Relaxed point defects in Sr2ZnP2 (Ibam)

Each is one defect in a periodic cell, named by the atoms that it adds and removes. Nearby atoms may have rearranged, and its site needn't be the most stable one. Unless it was free, the lattice is the bulk crystal's, which may come from another functional.

Sr in place of one P atom (P19Sr21Zn10, charge +1), loosely relaxed in r2SCAN:
50
Lattice="3.2355 -6.2494 9.3004 3.2355 6.2494 9.3004 -9.7065 -6.2494 3.1001" pbc="T T T"
Zn 0.156 0.275 1.552
Sr -1.848 -1.676 3.055
Zn -0.015 -0.012 4.712
P -4.557 -4.912 6.187
Sr -1.273 -4.534 6.183
Sr 1.914 -1.873 6.209
Sr -4.494 -1.798 6.174
P -1.397 -1.407 6.21
P -8.366 -7.621 6.264
P 1.321 1.339 6.313
Sr -7.641 -4.525 6.525
Zn -3.269 -6.319 7.784
Zn -0.061 -0.053 7.781
P -5.193 -1.462 9.191
P -1.934 -4.924 9.308
Sr 1.155 -4.621 9.29
Sr -5.211 -4.504 9.34
Sr -2.099 -1.802 9.295
P 1.187 -1.537 9.299
Sr 1.883 1.868 9.319
P 1.922 4.932 9.308
P -4.657 -7.754 9.443
P -1.37 1.365 9.388
Zn 0.004 -0.172 10.823
Zn -3.23 -6.295 10.865
Sr -4.227 -10.445 12.308
P -1.975 -7.738 12.379
Sr -5.62 -7.409 12.404
P -4.581 -4.772 12.38
Sr -1.276 -4.411 12.39
Sr 2.061 -1.857 12.418
Sr -4.673 -1.752 12.401
P -1.539 -1.241 12.414
P 1.547 1.244 12.368
P 1.8 -4.885 12.491
Sr -1.175 1.921 12.455
Zn -3.228 -6.29 13.89
Zn 0.041 -0.199 14.001
P -4.61 -7.736 15.34
P -1.949 -4.895 15.4
P 5.015 1.301 15.398
Sr 1.19 -4.54 15.478
Sr -5.164 -4.445 15.476
Sr -2.091 -1.751 15.501
Sr 4.474 -1.763 15.577
P 1.305 -1.473 15.551
Zn -3.334 -6.367 16.977
Sr -1.268 -4.569 18.225
Sr 1.971 -1.797 18.614
Zn -3.131 -6.086 20.094

Sr in place of one P atom (P19Sr21Zn10, charge +3), loosely relaxed in r2SCAN:
50
Lattice="3.2355 -6.2494 9.3004 3.2355 6.2494 9.3004 -9.7065 -6.2494 3.1001" pbc="T T T"
Zn 0.174 0.199 1.286
Sr -1.809 -1.622 2.995
Sr -4.456 -4.032 3.318
Zn 0.015 0.056 4.636
P -8.383 -7.546 6.117
P -4.56 -4.828 6.188
Sr -1.265 -4.495 6.218
Sr -4.454 -1.649 6.248
P -1.353 -1.344 6.163
Sr 1.925 -1.722 6.251
P 1.278 1.4 6.253
Sr -7.674 -4.461 6.352
Zn -3.288 -6.265 7.751
Zn -0.082 0.004 7.771
Sr -1.953 -1.898 9.185
Sr -1.323 -8.02 9.324
P -4.671 -7.571 9.335
P -1.982 -4.89 9.322
Sr -5.276 -4.471 9.305
Sr 1.068 -4.541 9.313
P 1.235 -1.426 9.337
P 1.812 4.813 9.287
Sr 1.853 1.676 9.361
P -5.022 -1.222 9.503
P -1.47 1.359 9.46
Zn -3.299 -6.231 10.876
Zn -0.089 -0.11 10.916
Sr -3.454 0.437 11.491
P 1.999 -4.822 12.284
Sr -5.31 -8.05 12.395
P -1.877 -7.511 12.41
P -4.795 -5.09 12.441
Sr -1.208 -4.496 12.405
Sr 2.095 -1.753 12.409
P -1.465 -1.412 12.446
Sr -4.843 -2.236 12.543
P 1.467 1.306 12.452
Zn -3.287 -6.264 13.951
Zn 0.028 -0.108 13.989
P -1.968 -4.845 15.445
Sr 1.236 -4.474 15.423
Sr -2.11 -1.684 15.453
P 1.299 -1.413 15.539
P -4.516 -7.664 15.558
Sr -5.193 -4.513 15.601
Sr 4.39 -1.756 15.572
P 5.182 1.407 15.59
Zn -3.267 -6.311 17.136
Sr -1.41 -4.246 18.204
Zn -3.296 -6.208 20.297

Sr in place of one P atom (P19Sr21Zn10, charge +5), loosely relaxed in r2SCAN:
50
Lattice="3.2355 -6.2494 9.3004 3.2355 6.2494 9.3004 -9.7065 -6.2494 3.1001" pbc="T T T"
Zn -0.075 -0.063 1.624
Sr -1.955 -1.714 3.16
Sr -4.539 -4.089 3.388
Zn 0.007 0.069 4.66
P -8.363 -7.519 6.15
P -4.536 -4.807 6.247
Sr -1.281 -4.494 6.249
P -1.338 -1.332 6.152
Sr 1.924 -1.692 6.276
Sr -4.464 -1.64 6.267
P 1.288 1.408 6.269
Sr -7.635 -4.441 6.432
Zn -3.295 -6.255 7.793
Zn -0.08 0.02 7.781
Sr -1.921 -1.917 9.189
Sr -1.321 -8.003 9.345
P -1.944 -4.9 9.332
Sr 1.064 -4.554 9.307
P 1.227 -1.407 9.35
P 1.951 4.904 9.304
P -4.678 -7.544 9.372
Sr -5.26 -4.446 9.35
P -4.973 -1.206 9.442
P -1.466 1.391 9.391
Sr 1.89 1.704 9.358
Zn -3.278 -6.217 10.88
Zn -0.114 -0.054 10.894
Sr -3.514 0.545 11.329
P 2.011 -4.789 12.287
Sr -5.352 -7.914 12.392
P -1.898 -7.541 12.415
P -4.76 -5.039 12.443
Sr -1.248 -4.434 12.391
Sr 2.043 -1.727 12.369
P -1.564 -1.276 12.428
P 1.429 1.331 12.447
Sr -4.733 -2.21 12.545
Zn -3.282 -6.261 13.944
Zn 0.031 -0.09 14.001
P -1.987 -4.831 15.397
Sr 1.209 -4.486 15.439
Sr -2.093 -1.637 15.443
Sr 4.254 -1.818 15.455
P 1.244 -1.426 15.543
P -4.55 -7.639 15.564
Sr -5.212 -4.499 15.557
P 5.239 1.445 15.601
Zn -3.277 -6.289 17.105
Sr -1.386 -4.17 18.081
Zn -3.417 -6.422 20.009

Sr in place of one P atom (P19Sr21Zn10, charge -1), relaxed in r2SCAN:
50
Lattice="3.2355 -6.2494 9.3004 3.2355 6.2494 9.3004 -9.7065 -6.2494 3.1001" pbc="T T T"
Zn 0.036 -0.029 1.436
Sr -1.952 -1.777 3.071
Zn 0.02 -0.058 4.628
P -8.334 -7.68 6.203
P -4.531 -4.91 6.209
Sr -1.252 -4.523 6.179
Sr -4.49 -1.813 6.234
Sr 1.965 -1.839 6.195
P -1.367 -1.416 6.17
P 1.387 1.338 6.222
Sr -7.635 -4.602 6.354
Zn 0.001 -0.058 7.736
Zn -3.252 -6.3 7.786
P -1.933 -4.902 9.305
Sr 1.037 -4.695 9.309
Sr -1.984 -1.813 9.306
P -5.149 -1.464 9.267
P 1.279 -1.533 9.276
P -1.323 1.334 9.272
Sr 1.873 1.87 9.292
P 1.716 4.774 9.299
Sr -5.172 -4.493 9.354
P -4.639 -7.756 9.473
Zn 0.05 -0.102 10.809
Zn -3.193 -6.278 10.873
Sr -5.372 -10.053 12.277
P -1.923 -7.667 12.417
P 1.949 -4.864 12.354
P -4.471 -4.585 12.415
Sr -1.23 -4.481 12.418
Sr 1.997 -1.83 12.396
Sr -4.393 -1.587 12.384
P -1.29 -1.437 12.406
P 1.44 1.315 12.377
Sr -1.636 1.793 12.404
Sr -5.555 -7.135 12.459
Zn -3.158 -6.254 13.969
Zn 0.052 -0.114 13.981
P -4.592 -7.68 15.416
P -1.856 -4.892 15.483
Sr -5.166 -4.459 15.488
Sr 1.296 -4.523 15.461
Sr -1.995 -1.796 15.514
Sr 4.485 -1.812 15.5
P 1.354 -1.435 15.542
P 5.141 1.38 15.566
Zn -3.28 -6.3 17.052
Sr -1.142 -4.669 18.384
Sr 1.923 -1.843 18.604
Zn -3.248 -6.326 20.222

Sr in place of one P atom (P19Sr21Zn10, charge +4, atomic moments summing to 0.3 μB), loosely relaxed in r2SCAN:
50
Lattice="3.2355 -6.2494 9.3004 3.2355 6.2494 9.3004 -9.7065 -6.2494 3.1001" pbc="T T T"
Zn 0.036 0.035 1.474
Sr -1.875 -1.674 3.09
Sr -4.505 -4.051 3.339
Zn 0.017 0.065 4.648
P -8.372 -7.547 6.129
P -4.548 -4.825 6.206
Sr -1.271 -4.496 6.231
P -1.341 -1.336 6.158
Sr 1.926 -1.706 6.267
Sr -4.453 -1.644 6.259
P 1.288 1.406 6.258
Sr -7.661 -4.452 6.356
Zn -3.284 -6.264 7.762
Zn -0.072 0.009 7.778
Sr -1.929 -1.908 9.191
Sr -1.32 -8.007 9.336
P -4.666 -7.558 9.344
P -1.956 -4.897 9.323
Sr -5.263 -4.467 9.318
Sr 1.081 -4.54 9.305
P 1.243 -1.418 9.346
P 1.896 4.86 9.304
P -1.459 1.379 9.431
Sr 1.881 1.677 9.362
P -4.995 -1.224 9.479
Zn -3.283 -6.224 10.879
Zn -0.093 -0.086 10.907
Sr -3.483 0.463 11.431
P 2.006 -4.813 12.285
Sr -5.303 -8.02 12.393
P -1.861 -7.51 12.414
P -4.775 -5.078 12.441
Sr -1.212 -4.473 12.404
Sr 2.077 -1.742 12.394
P -1.495 -1.367 12.436
P 1.446 1.322 12.447
Sr -4.76 -2.236 12.539
Zn -3.277 -6.264 13.948
Zn 0.031 -0.1 13.99
P -1.974 -4.839 15.433
Sr 1.223 -4.484 15.436
Sr -2.089 -1.675 15.445
Sr 4.328 -1.793 15.497
P 1.286 -1.421 15.537
P -4.522 -7.656 15.565
Sr -5.202 -4.524 15.579
P 5.208 1.423 15.591
Zn -3.261 -6.304 17.124
Sr -1.39 -4.219 18.166
Zn -3.372 -6.338 20.129

Zn in place of one P atom (P19Sr20Zn11, charge +1), loosely relaxed in r2SCAN:
50
Lattice="3.2355 -6.2494 9.3004 3.2355 6.2494 9.3004 -9.7065 -6.2494 3.1001" pbc="T T T"
Zn -0.087 -0.151 1.367
Sr -5.069 -4.361 3.081
Sr -2.021 -1.771 3.075
Zn 0.004 -0.007 4.58
P -8.365 -7.598 6.094
P -1.339 -1.366 6.139
P -4.579 -4.832 6.177
Sr -7.702 -4.475 6.24
Sr -1.258 -4.478 6.207
Sr 2.007 -1.755 6.213
Sr -4.488 -1.733 6.217
P 1.345 1.364 6.156
Zn -3.258 -6.223 7.731
Zn 0 -0.025 7.725
P -4.583 -7.605 9.294
P -1.942 -4.818 9.289
Sr -5.252 -4.484 9.285
Sr 1.088 -4.529 9.287
Sr -2.017 -1.738 9.285
P 1.346 -1.404 9.288
P -1.354 1.353 9.263
Sr 1.959 1.737 9.294
P 1.663 4.725 9.287
P -5.136 -1.33 9.41
Zn -3.215 -6.194 10.841
Zn -0.004 -0.029 10.83
P 2.004 -4.849 12.244
Zn -5.091 -11.099 12.392
Sr -5.192 -7.872 12.39
P -1.851 -7.527 12.415
P -4.606 -4.88 12.414
Sr -1.179 -4.467 12.411
Sr -4.445 -1.894 12.405
Sr 2.023 -1.743 12.39
P -1.401 -1.339 12.383
P 1.358 1.372 12.398
Zn 0 -0.009 13.937
Zn -3.202 -6.199 13.978
P -4.556 -7.59 15.535
P -1.886 -4.836 15.538
Sr -5.233 -4.483 15.497
Sr 1.266 -4.49 15.478
Sr 4.415 -1.794 15.501
Sr -2.01 -1.725 15.476
P 1.323 -1.372 15.476
P 5.204 1.39 15.637
Zn -3.254 -6.243 17.12
Sr -1.24 -4.463 18.552
Sr 1.898 -1.781 18.592
Zn -3.35 -6.411 20.306

Zn in place of one P atom (P19Sr20Zn11, charge -1), loosely relaxed in r2SCAN:
50
Lattice="3.2355 -6.2494 9.3004 3.2355 6.2494 9.3004 -9.7065 -6.2494 3.1001" pbc="T T T"
Zn 0.039 0.048 1.586
Sr -5.137 -4.378 3.075
Sr -1.976 -1.75 3.084
Zn 0.004 0.005 4.649
P -4.562 -4.865 6.179
Sr -7.691 -4.469 6.243
Sr -1.235 -4.503 6.198
Sr -4.483 -1.761 6.209
Sr 1.992 -1.797 6.223
P -1.347 -1.393 6.194
P 1.355 1.367 6.215
P -8.346 -7.663 6.256
Zn -3.227 -6.253 7.742
Zn 0.002 -0.023 7.751
P -5.134 -1.47 9.22
P -4.569 -7.628 9.284
P -1.846 -4.871 9.28
Sr 1.281 -4.593 9.299
Sr -5.243 -4.51 9.288
Sr -2.025 -1.776 9.292
P 1.358 -1.422 9.321
P -1.343 1.353 9.282
Sr 1.974 1.757 9.307
P 1.829 4.785 9.305
Zn -3.187 -6.221 10.818
Zn -0.014 -0.033 10.845
Zn -5.075 -11.091 12.408
Sr -5.144 -7.93 12.39
P -1.838 -7.539 12.404
P -4.578 -4.859 12.382
Sr -1.227 -4.44 12.409
Sr -4.582 -1.751 12.415
Sr 2.019 -1.775 12.397
P -1.444 -1.336 12.389
P 1.338 1.38 12.391
P 1.816 -4.859 12.471
Zn -0.009 -0.017 13.931
Zn -3.205 -6.201 13.968
P -4.592 -7.594 15.495
P -1.898 -4.84 15.519
Sr -5.237 -4.476 15.5
Sr 1.228 -4.493 15.5
Sr 4.481 -1.778 15.509
Sr -2.025 -1.732 15.489
P 1.341 -1.385 15.478
P 5.087 1.37 15.486
Zn -3.249 -6.25 17.069
Sr -1.223 -4.499 18.583
Sr 2.007 -1.776 18.586
Zn -3.17 -6.258 20.134

Zn in place of one P atom (P19Sr20Zn11, charge +2, atomic moments summing to 0.4 μB), relaxed in r2SCAN:
50
Lattice="3.2355 -6.2494 9.3004 3.2355 6.2494 9.3004 -9.7065 -6.2494 3.1001" pbc="T T T"
Zn -0.101 -0.136 1.513
Sr -5.05 -4.388 3.08
Sr -2.029 -1.796 3.114
Zn 0.009 -0.005 4.606
P -8.353 -7.588 6.112
P -1.34 -1.359 6.141
P -4.575 -4.84 6.187
Sr -1.268 -4.484 6.205
Sr -4.488 -1.736 6.21
Sr 2.019 -1.743 6.224
P 1.355 1.369 6.176
Sr -7.677 -4.468 6.305
Zn -3.258 -6.246 7.732
Zn 0.002 -0.026 7.728
P -4.579 -7.616 9.314
P -1.939 -4.833 9.286
Sr -5.232 -4.49 9.293
Sr 1.078 -4.527 9.279
Sr -2.011 -1.742 9.293
P 1.348 -1.412 9.291
P -1.321 1.374 9.265
Sr 1.964 1.736 9.307
P 1.792 4.808 9.287
P -5.124 -1.318 9.388
Zn -3.216 -6.203 10.845
Zn 0.001 -0.035 10.827
P 1.982 -4.843 12.277
Zn -5.114 -11.164 12.389
Sr -5.221 -7.862 12.394
P -1.865 -7.547 12.415
P -4.611 -4.891 12.412
Sr -1.221 -4.443 12.41
Sr -4.493 -1.923 12.399
Sr 2.027 -1.724 12.381
P -1.424 -1.32 12.381
P 1.344 1.38 12.395
Zn 0.003 -0.014 13.939
Zn -3.213 -6.206 13.972
P -4.565 -7.599 15.522
P -1.896 -4.842 15.523
Sr -5.247 -4.492 15.496
Sr 1.268 -4.48 15.482
Sr 4.377 -1.799 15.461
Sr -2.003 -1.73 15.462
P 1.32 -1.38 15.477
P 5.191 1.405 15.599
Zn -3.257 -6.249 17.095
Sr -1.213 -4.448 18.482
Sr 1.926 -1.762 18.592
Zn -3.366 -6.39 20.158

Zn in place of one P atom (P19Sr20Zn11, charge -2, atomic moments summing to 0.3 μB), relaxed in r2SCAN:
50
Lattice="3.2355 -6.2494 9.3004 3.2355 6.2494 9.3004 -9.7065 -6.2494 3.1001" pbc="T T T"
Zn 0.034 0.036 1.585
Sr -5.153 -4.41 3.099
Sr -1.984 -1.758 3.09
Zn 0.014 -0.005 4.655
P -4.552 -4.867 6.181
Sr -7.702 -4.482 6.197
Sr -1.232 -4.503 6.193
Sr -4.486 -1.756 6.207
Sr 1.996 -1.813 6.227
P -1.355 -1.393 6.206
P 1.361 1.369 6.214
P -8.336 -7.689 6.281
Zn -3.226 -6.252 7.743
Zn -0.005 -0.006 7.752
P -5.126 -1.463 9.215
P -4.571 -7.625 9.286
P -1.852 -4.861 9.278
Sr 1.327 -4.558 9.302
Sr -5.233 -4.497 9.29
Sr -2.011 -1.775 9.302
P 1.338 -1.39 9.303
P -1.364 1.363 9.291
Sr 1.984 1.765 9.297
P 1.811 4.777 9.312
Zn -3.195 -6.215 10.821
Zn -0.015 -0.015 10.842
Zn -5.098 -11.07 12.407
Sr -5.178 -7.923 12.4
P -1.85 -7.56 12.398
P -4.569 -4.841 12.386
Sr -1.229 -4.461 12.396
Sr 2.009 -1.791 12.365
Sr -4.553 -1.688 12.401
P -1.355 -1.391 12.398
P 1.354 1.376 12.382
P 1.811 -4.877 12.492
Zn 0.013 -0.02 13.931
Zn -3.212 -6.208 13.963
P -4.578 -7.612 15.499
P -1.895 -4.84 15.507
Sr -5.237 -4.477 15.497
Sr 1.217 -4.492 15.514
Sr 4.488 -1.777 15.495
Sr -2.014 -1.74 15.503
P 1.358 -1.391 15.488
P 5.035 1.351 15.45
Zn -3.249 -6.239 17.065
Sr -1.246 -4.499 18.618
Sr 2.01 -1.764 18.584
Zn -3.205 -6.237 20.139

One Zn vacancy (P48Sr48Zn23, charge -2), relaxed in r2SCAN:
119
Lattice="9.7065 -6.2494 -9.3004 -9.7065 -6.2494 -9.3004 6.471 12.4989 -6.2003" pbc="T T T"
Sr 4.701 -1.604 -21.9
Sr 8.229 1.602 -21.898
P 5.065 1.466 -21.526
Zn 3.239 -6.229 -20.17
Zn 6.463 -0.003 -20.101
Sr 2.047 -1.736 -18.655
Sr 10.882 1.729 -18.656
Sr 1.254 -8.005 -18.625
P 1.886 -4.854 -18.609
Sr 5.223 -4.458 -18.631
P 1.329 1.396 -18.585
P 7.815 1.381 -18.552
Sr 4.46 1.776 -18.56
P 5.115 -1.387 -18.548
Zn 3.234 -6.235 -17.059
Zn 0.008 -0.006 -17.052
Zn 6.464 -0.005 -17.028
P 14.777 4.775 -15.673
Sr -1.242 -8.013 -15.468
P 1.895 -7.656 -15.522
P -1.886 -4.86 -15.492
P 4.577 -4.861 -15.499
Sr 1.238 -4.499 -15.503
Sr 7.698 -4.514 -15.498
Sr -1.998 -1.75 -15.502
Sr 4.473 -1.756 -15.491
P 1.348 -1.388 -15.501
P 7.819 -1.394 -15.464
P -1.343 1.398 -15.484
P 5.108 1.379 -15.457
P 11.57 1.371 -15.527
Sr 8.464 1.75 -15.5
Sr 1.953 1.791 -15.483
Sr 5.229 4.496 -15.488
Sr 11.743 4.481 -15.535
P 1.846 4.88 -15.488
P 8.356 4.858 -15.495
Sr -1.473 4.646 -15.303
Zn 3.241 -6.251 -13.955
Zn -3.246 -6.259 -13.929
Zn -0.004 -0.004 -13.945
Zn 6.478 -0.01 -13.923
Zn 9.74 6.244 -13.947
Zn 3.195 6.251 -13.948
Sr 1.255 -8.041 -12.428
P -1.887 -7.609 -12.364
P 4.564 -7.646 -12.416
P -4.571 -4.851 -12.404
P 1.884 -4.88 -12.398
P 8.348 -4.876 -12.448
Sr -1.24 -4.501 -12.389
Sr 2.01 -1.77 -12.399
Sr 8.472 -1.797 -12.367
Sr -4.478 -1.738 -12.413
P -1.347 -1.398 -12.397
P 5.128 -1.401 -12.382
P 11.601 -1.359 -12.425
P -5.129 1.42 -12.425
P 1.362 1.36 -12.392
P 7.835 1.38 -12.38
Sr -1.986 1.758 -12.372
Sr 4.476 1.751 -12.388
Sr 10.978 1.799 -12.412
Sr 1.191 4.481 -12.375
Sr 7.719 4.493 -12.407
P 4.587 4.858 -12.409
P 11.087 4.887 -12.403
P 1.838 7.612 -12.413
P 8.351 7.626 -12.401
Sr 5.231 7.99 -12.408
Sr 11.743 8.013 -12.366
Sr -5.287 -7.981 -12.336
Sr 5.28 -4.521 -12.349
P -1.84 4.779 -12.229
Zn 3.217 6.242 -10.87
Zn 9.707 6.259 -10.854
Zn 3.242 -6.263 -10.841
Zn -3.247 -6.242 -10.824
Zn 0.01 -0.021 -10.843
Zn 6.487 -0.02 -10.836
P -8.314 -4.775 -9.471
P -1.885 -4.861 -9.287
P 4.613 -4.886 -9.29
Sr -5.284 -4.482 -9.322
Sr 1.248 -4.505 -9.29
Sr -2.013 -1.762 -9.3
Sr 4.522 -1.804 -9.288
P -5.114 -1.355 -9.315
P 1.375 -1.4 -9.302
P 7.82 -1.413 -9.278
P -1.349 1.349 -9.287
P 5.134 1.375 -9.294
Sr 2.007 1.736 -9.299
Sr 8.479 1.75 -9.297
Sr -1.235 4.469 -9.268
Sr 5.228 4.493 -9.312
P 1.901 4.843 -9.297
P 8.357 4.865 -9.301
P 4.582 7.609 -9.336
Sr 7.723 8.038 -9.271
Sr 7.939 -4.648 -9.101
Zn 0.002 -0.029 -7.752
Zn 3.224 6.254 -7.773
Zn 6.483 -0.011 -7.737
Sr -4.525 -1.799 -6.218
Sr 2.006 -1.766 -6.193
P -1.364 -1.408 -6.223
P 5.114 -1.374 -6.184
P 1.353 1.382 -6.232
Sr 4.481 1.757 -6.203
Sr 1.235 4.496 -6.196
P 4.588 4.868 -6.209
Sr 5.226 8.008 -6.236
Zn -0.001 -0.009 -4.666
Zn 3.229 6.272 -4.668
Sr -2.017 -1.783 -3.138
P 1.357 -1.382 -3.144
Sr 2.003 1.772 -3.132
Zn -0.003 -0.004 -1.6
